Relaxed surfaces of PtCo7 (Fm-3m)

Miller indices refer to the conventional cell with roughly a = 7.2 Å. A slab's termination, or an adsorbate's site, needn't be the most stable one. Unless it was free, the lattice is the bulk crystal's, which may come from another functional.

A (111) slab (21 Co and 3 Pt atoms, net moment 38.3 μB), relaxed in RPBE with the first 12 atoms held:
24
Lattice="5.1346 0 0 -2.5673 4.4467 0 0 0 24.701" pbc="T T F"
Co 1.317 0.761 5.89
Co 3.817 0.761 5.89
Co 2.567 2.925 5.89
Co 0 2.964 5.931
Pt 0 0 7.941
Co 2.567 0.009 7.921
Co 1.292 2.219 7.921
Co 3.843 2.219 7.921
Co 0 1.482 10.052
Co 2.567 1.482 10.052
Co -1.284 3.706 10.052
Co 1.284 3.706 10.052
Co 1.284 0.742 12.107
Co 3.85 0.742 12.107
Co 2.567 2.964 12.107
Pt 0 2.964 12.162
Co 0 0 14.226
Co 2.567 0.01 14.269
Co 1.292 2.218 14.269
Co 3.842 2.218 14.269
Co 0 1.475 16.227
Co -1.29 3.709 16.227
Co 1.29 3.709 16.227
Pt 2.567 1.482 16.397

A (111) slab (21 Co and 3 Pt atoms, net moment 38.3 μB), relaxed in RPBE with the first 12 atoms held:
24
Lattice="5.1346 0 0 -2.5673 4.4467 0 0 0 24.701" pbc="T T F"
Pt 2.567 1.482 5.794
Co 0 1.476 5.956
Co -1.289 3.709 5.956
Co 1.289 3.709 5.956
Co 2.567 0.007 7.921
Co 1.29 2.22 7.921
Co 3.845 2.22 7.921
Co 0 0 7.952
Co 1.284 0.741 10.052
Co 3.851 0.741 10.052
Pt 0 2.964 10.052
Co 2.567 2.964 10.052
Co 0 1.468 12.125
Co 2.567 1.482 12.132
Co -1.296 3.713 12.125
Co 1.296 3.713 12.125
Pt 0 0 14.244
Co 2.567 0.009 14.264
Co 1.291 2.219 14.264
Co 3.843 2.219 14.264
Co 1.318 0.761 16.295
Co 3.816 0.761 16.295
Co 2.567 2.924 16.295
Co 0 2.964 16.254

A (111) slab with H added as an adsorbate (63 Co, 1 H and 9 Pt atoms, net moment 113.6 μB), relaxed in RPBE with the first 36 atoms held:
73
Lattice="0 8.8934 0 -7.702 4.4467 0 0 0 24.701" pbc="T T F"
Pt -2.567 1.482 5.794
Pt -5.135 5.929 5.794
Pt 0 5.929 5.794
Co 0 1.476 5.956
Co -6.423 3.709 5.956
Co -3.846 3.709 5.956
Co -1.289 3.709 5.956
Co -2.567 5.923 5.956
Co -6.413 8.155 5.956
Co -3.856 8.155 5.956
Co -1.279 8.155 5.956
Co -5.135 10.37 5.956
Co -3.845 2.22 7.921
Co -1.29 2.22 7.921
Co -5.135 4.454 7.921
Co 0 4.454 7.921
Co -6.412 6.667 7.921
Co -3.857 6.667 7.921
Co -1.278 6.667 7.921
Co -2.567 8.901 7.921
Co -6.424 11.113 7.921
Co 0 0 7.952
Co -2.567 4.447 7.952
Co -5.135 8.893 7.952
Co -1.284 0.741 10.052
Pt -5.135 2.964 10.052
Co -2.567 2.964 10.052
Pt 0 2.964 10.052
Co -6.418 5.188 10.052
Co -3.851 5.188 10.052
Co -1.284 5.188 10.052
Co -5.135 7.411 10.052
Pt -2.567 7.411 10.052
Co 0 7.411 10.052
Co -6.418 9.635 10.052
Co -3.851 9.635 10.052
Co -2.567 1.482 12.128
Co 0 1.467 12.124
Co -6.432 3.713 12.124
Co -3.838 3.713 12.124
Co -1.298 3.714 12.123
Co -5.135 5.929 12.13
Co -2.567 5.913 12.124
Co 0 5.929 12.128
Co -6.405 8.16 12.124
Co -3.864 8.16 12.124
Co -1.269 8.161 12.123
Co -5.135 10.359 12.123
Pt -7.697 4.449 14.248
Pt -2.572 4.449 14.249
Pt -5.135 8.888 14.248
Co -1.294 2.22 14.257
Co -5.135 4.453 14.255
Co -0.002 4.458 14.257
Co -6.413 6.667 14.255
Co -3.857 6.667 14.255
Co -1.273 6.667 14.257
Co -2.565 8.904 14.256
Co -6.427 11.109 14.256
Co -3.843 11.109 14.257
Co -0.012 2.972 16.234
Co -2.555 7.418 16.234
Co -5.135 11.844 16.234
Co -1.32 0.767 16.29
Co -2.572 2.92 16.29
Co -6.389 5.205 16.306
Co -3.881 5.205 16.306
Co -1.248 5.214 16.29
Co -5.135 7.377 16.306
Co -6.459 9.653 16.29
Co -3.811 9.653 16.289
Co -7.698 11.814 16.289
H -5.135 5.929 17.307

A (111) slab with H added as an adsorbate (63 Co, 1 H and 9 Pt atoms, net moment 113.7 μB), relaxed in RPBE with the first 36 atoms held:
73
Lattice="0 8.8934 0 -7.702 4.4467 0 0 0 24.701" pbc="T T F"
Pt -2.567 1.482 5.794
Pt -5.135 5.929 5.794
Pt 0 5.929 5.794
Co 0 1.476 5.956
Co -6.423 3.709 5.956
Co -3.846 3.709 5.956
Co -1.289 3.709 5.956
Co -2.567 5.923 5.956
Co -6.413 8.155 5.956
Co -3.856 8.155 5.956
Co -1.279 8.155 5.956
Co -5.135 10.37 5.956
Co -3.845 2.22 7.921
Co -1.29 2.22 7.921
Co -5.135 4.454 7.921
Co 0 4.454 7.921
Co -6.412 6.667 7.921
Co -3.857 6.667 7.921
Co -1.278 6.667 7.921
Co -2.567 8.901 7.921
Co -6.424 11.113 7.921
Co 0 0 7.952
Co -2.567 4.447 7.952
Co -5.135 8.893 7.952
Co -1.284 0.741 10.052
Pt -5.135 2.964 10.052
Co -2.567 2.964 10.052
Pt 0 2.964 10.052
Co -6.418 5.188 10.052
Co -3.851 5.188 10.052
Co -1.284 5.188 10.052
Co -5.135 7.411 10.052
Pt -2.567 7.411 10.052
Co 0 7.411 10.052
Co -6.418 9.635 10.052
Co -3.851 9.635 10.052
Co -2.566 1.482 12.129
Co 0 1.47 12.123
Co -6.43 3.712 12.123
Co -3.839 3.713 12.124
Co -1.296 3.711 12.124
Co -5.134 5.928 12.131
Co -2.567 5.913 12.125
Co 0.001 5.929 12.131
Co -6.404 8.16 12.125
Co -3.862 8.161 12.124
Co -1.273 8.158 12.123
Co -5.135 10.362 12.124
Co -3.842 2.218 14.248
Pt -7.701 4.446 14.238
Pt -2.563 4.444 14.244
Pt -5.13 8.891 14.244
Co -1.288 2.219 14.265
Co -5.134 4.451 14.266
Co -6.41 6.665 14.259
Co -3.858 6.661 14.261
Co -1.275 6.665 14.259
Co -7.698 8.904 14.261
Co -2.566 8.9 14.265
Co -6.422 11.114 14.266
Co -0.003 2.961 16.242
Co -2.566 7.416 16.242
Co -1.302 0.752 16.292
Co -2.563 2.923 16.317
Co -5.13 2.962 16.275
Co -6.379 5.205 16.286
Co -3.887 5.223 16.292
Co -1.247 5.207 16.289
Co -5.133 7.37 16.289
Co -6.467 9.648 16.292
Co -3.813 9.652 16.317
Co -7.697 11.816 16.286
H -3.832 2.212 17.29

A (111) slab with H added as an adsorbate (63 Co, 1 H and 9 Pt atoms, net moment 113.3 μB), relaxed in RPBE with the first 36 atoms held:
73
Lattice="0 8.8934 0 -7.702 4.4467 0 0 0 24.701" pbc="T T F"
Pt -2.567 1.482 5.794
Pt -5.135 5.929 5.794
Pt 0 5.929 5.794
Co 0 1.476 5.956
Co -6.423 3.709 5.956
Co -3.846 3.709 5.956
Co -1.289 3.709 5.956
Co -2.567 5.923 5.956
Co -6.413 8.155 5.956
Co -3.856 8.155 5.956
Co -1.279 8.155 5.956
Co -5.135 10.37 5.956
Co -3.845 2.22 7.921
Co -1.29 2.22 7.921
Co -5.135 4.454 7.921
Co 0 4.454 7.921
Co -6.412 6.667 7.921
Co -3.857 6.667 7.921
Co -1.278 6.667 7.921
Co -2.567 8.901 7.921
Co -6.424 11.113 7.921
Co 0 0 7.952
Co -2.567 4.447 7.952
Co -5.135 8.893 7.952
Co -1.284 0.741 10.052
Pt -5.135 2.964 10.052
Co -2.567 2.964 10.052
Pt 0 2.964 10.052
Co -6.418 5.188 10.052
Co -3.851 5.188 10.052
Co -1.284 5.188 10.052
Co -5.135 7.411 10.052
Pt -2.567 7.411 10.052
Co 0 7.411 10.052
Co -6.418 9.635 10.052
Co -3.851 9.635 10.052
Co -2.568 1.482 12.128
Co 0 1.47 12.121
Co -6.429 3.712 12.121
Co -3.84 3.714 12.124
Co -1.296 3.711 12.124
Co -5.134 5.929 12.128
Co -2.565 5.915 12.124
Co 0 5.929 12.128
Co -6.406 8.157 12.124
Co -3.862 8.161 12.124
Co -1.273 8.158 12.121
Co -5.137 10.362 12.124
Pt 0 0 14.223
Pt -2.567 4.447 14.239
Pt -5.135 8.893 14.239
Co -3.847 2.221 14.256
Co -1.294 2.217 14.262
Co -5.135 4.459 14.262
Co 0 4.452 14.256
Co -6.408 6.664 14.262
Co -3.855 6.668 14.256
Co -1.273 6.664 14.262
Co -2.567 8.906 14.262
Co -6.429 11.111 14.262
Co -5.121 2.957 16.24
Co 0 2.98 16.24
Co -2.58 7.404 16.24
Co -1.31 0.757 16.313
Co -2.563 2.918 16.283
Co -6.391 5.203 16.313
Co -3.894 5.208 16.283
Co -1.245 5.215 16.283
Co -5.139 7.364 16.283
Co 0 7.38 16.313
Co -6.457 9.661 16.283
Co -3.808 9.655 16.283
H 0 0 17.244

A (111) slab with S added as an adsorbate (63 Co, 9 Pt and 1 S atoms, net moment 113.8 μB), relaxed in RPBE with the first 36 atoms held:
73
Lattice="0 8.8934 0 -7.702 4.4467 0 0 0 24.701" pbc="T T F"
Pt -2.567 1.482 5.794
Pt -5.135 5.929 5.794
Pt 0 5.929 5.794
Co 0 1.476 5.956
Co -6.423 3.709 5.956
Co -3.846 3.709 5.956
Co -1.289 3.709 5.956
Co -2.567 5.923 5.956
Co -6.413 8.155 5.956
Co -3.856 8.155 5.956
Co -1.279 8.155 5.956
Co -5.135 10.37 5.956
Co -3.845 2.22 7.921
Co -1.29 2.22 7.921
Co -5.135 4.454 7.921
Co 0 4.454 7.921
Co -6.412 6.667 7.921
Co -3.857 6.667 7.921
Co -1.278 6.667 7.921
Co -2.567 8.901 7.921
Co -6.424 11.113 7.921
Co 0 0 7.952
Co -2.567 4.447 7.952
Co -5.135 8.893 7.952
Co -1.284 0.741 10.052
Pt -5.135 2.964 10.052
Co -2.567 2.964 10.052
Pt 0 2.964 10.052
Co -6.418 5.188 10.052
Co -3.851 5.188 10.052
Co -1.284 5.188 10.052
Co -5.135 7.411 10.052
Pt -2.567 7.411 10.052
Co 0 7.411 10.052
Co -6.418 9.635 10.052
Co -3.851 9.635 10.052
Co -2.567 1.482 12.141
Co -0.005 1.472 12.128
Co -6.437 3.717 12.12
Co -3.84 3.706 12.128
Co -1.295 3.706 12.128
Co -5.135 5.929 12.126
Co -2.567 5.907 12.12
Co 0 5.929 12.126
Co -6.399 8.163 12.12
Co -3.857 8.162 12.128
Co -1.278 8.162 12.128
Co -5.13 10.366 12.128
Pt -0.006 0.004 14.24
Pt -2.567 4.44 14.24
Co -5.137 4.457 14.246
Co -6.408 6.667 14.246
Co -3.859 6.663 14.246
Co -1.276 6.663 14.246
Co -7.7 8.904 14.246
Pt -5.128 8.897 14.24
Co -6.428 11.114 14.246
Co -3.839 2.216 14.291
Co -1.296 2.216 14.291
Co -2.567 8.908 14.291
Co -5.151 2.974 16.234
Co -7.685 7.421 16.234
Co -2.567 7.392 16.234
Co -6.372 5.212 16.282
Co -3.895 5.216 16.282
Co -1.239 5.216 16.282
Co -5.137 7.359 16.282
Co -6.465 9.659 16.282
Co -7.7 11.805 16.282
Co -1.263 0.729 16.367
Co -2.567 2.988 16.367
Co -3.871 9.623 16.367
S -2.567 1.482 17.982

A (111) slab with S added as an adsorbate (63 Co, 9 Pt and 1 S atoms, net moment 113.6 μB), relaxed in RPBE with the first 36 atoms held:
73
Lattice="0 8.8934 0 -7.702 4.4467 0 0 0 24.701" pbc="T T F"
Pt -2.567 1.482 5.794
Pt -5.135 5.929 5.794
Pt 0 5.929 5.794
Co 0 1.476 5.956
Co -6.423 3.709 5.956
Co -3.846 3.709 5.956
Co -1.289 3.709 5.956
Co -2.567 5.923 5.956
Co -6.413 8.155 5.956
Co -3.856 8.155 5.956
Co -1.279 8.155 5.956
Co -5.135 10.37 5.956
Co -3.845 2.22 7.921
Co -1.29 2.22 7.921
Co -5.135 4.454 7.921
Co 0 4.454 7.921
Co -6.412 6.667 7.921
Co -3.857 6.667 7.921
Co -1.278 6.667 7.921
Co -2.567 8.901 7.921
Co -6.424 11.113 7.921
Co 0 0 7.952
Co -2.567 4.447 7.952
Co -5.135 8.893 7.952
Co -1.284 0.741 10.052
Pt -5.135 2.964 10.052
Co -2.567 2.964 10.052
Pt 0 2.964 10.052
Co -6.418 5.188 10.052
Co -3.851 5.188 10.052
Co -1.284 5.188 10.052
Co -5.135 7.411 10.052
Pt -2.567 7.411 10.052
Co 0 7.411 10.052
Co -6.418 9.635 10.052
Co -3.851 9.635 10.052
Co -2.566 1.481 12.132
Co 0 1.465 12.135
Co -6.433 3.714 12.135
Co -3.841 3.714 12.122
Co -1.296 3.71 12.122
Co -5.136 5.928 12.132
Co -2.565 5.916 12.122
Co 0 5.931 12.132
Co -6.406 8.157 12.122
Co -3.861 8.161 12.122
Co -1.269 8.161 12.135
Co -5.137 10.362 12.122
Pt -2.567 4.447 14.229
Pt -5.135 8.893 14.229
Pt 0 0 14.26
Co -3.842 2.218 14.256
Co -1.291 2.217 14.26
Co -5.136 4.457 14.26
Co 0 4.457 14.256
Co -6.411 6.664 14.26
Co -3.86 6.665 14.256
Co -1.274 6.667 14.26
Co -2.566 8.903 14.26
Co -6.428 11.113 14.26
Co -5.105 2.948 16.24
Co 0 2.998 16.24
Co -2.597 7.394 16.24
Co -2.576 2.935 16.284
Co -3.872 5.21 16.284
Co -1.254 5.195 16.284
Co -5.126 7.382 16.284
Co -6.448 9.642 16.284
Co -3.83 9.657 16.284
Co -1.379 0.796 16.351
Co -6.323 5.243 16.351
Co 0 7.301 16.351
S 0 0 17.886

A (111) slab with S added as an adsorbate (63 Co, 9 Pt and 1 S atoms, net moment 113.7 μB), relaxed in RPBE with the first 36 atoms held:
73
Lattice="0 8.8934 0 -7.702 4.4467 0 0 0 24.701" pbc="T T F"
Pt -2.567 1.482 5.794
Pt -5.135 5.929 5.794
Pt 0 5.929 5.794
Co 0 1.476 5.956
Co -6.423 3.709 5.956
Co -3.846 3.709 5.956
Co -1.289 3.709 5.956
Co -2.567 5.923 5.956
Co -6.413 8.155 5.956
Co -3.856 8.155 5.956
Co -1.279 8.155 5.956
Co -5.135 10.37 5.956
Co -3.845 2.22 7.921
Co -1.29 2.22 7.921
Co -5.135 4.454 7.921
Co 0 4.454 7.921
Co -6.412 6.667 7.921
Co -3.857 6.667 7.921
Co -1.278 6.667 7.921
Co -2.567 8.901 7.921
Co -6.424 11.113 7.921
Co 0 0 7.952
Co -2.567 4.447 7.952
Co -5.135 8.893 7.952
Co -1.284 0.741 10.052
Pt -5.135 2.964 10.052
Co -2.567 2.964 10.052
Pt 0 2.964 10.052
Co -6.418 5.188 10.052
Co -3.851 5.188 10.052
Co -1.284 5.188 10.052
Co -5.135 7.411 10.052
Pt -2.567 7.411 10.052
Co 0 7.411 10.052
Co -6.418 9.635 10.052
Co -3.851 9.635 10.052
Co -2.565 1.483 12.129
Co 0 1.47 12.124
Co -3.836 3.713 12.12
Co -1.288 3.713 12.132
Co -5.137 5.93 12.129
Co -2.566 5.915 12.123
Co 0 5.923 12.137
Co -6.414 8.16 12.132
Co -3.866 8.16 12.12
Co -1.272 8.156 12.121
Co -5.136 10.362 12.123
Co -6.43 12.603 12.121
Pt 0 0 14.235
Co -5.133 4.456 14.245
Pt -2.56 4.451 14.242
Pt -5.142 8.898 14.242
Co -2.569 8.903 14.245
Co -3.84 2.221 14.253
Co -1.282 2.227 14.27
Co 0 4.453 14.305
Co -6.42 6.673 14.27
Co -3.862 6.668 14.253
Co -1.272 6.664 14.255
Co -6.43 11.111 14.255
Co -5.129 2.973 16.23
Co -2.573 7.419 16.23
Co -2.595 2.903 16.288
Co 0 2.895 16.346
Co -6.384 5.192 16.282
Co -3.902 5.211 16.279
Co -5.107 7.349 16.288
Co 0 7.397 16.287
Co -1.318 9.639 16.282
Co -3.8 9.658 16.279
Co -1.342 5.237 16.352
Co -6.36 9.683 16.352
S 0 4.486 17.92
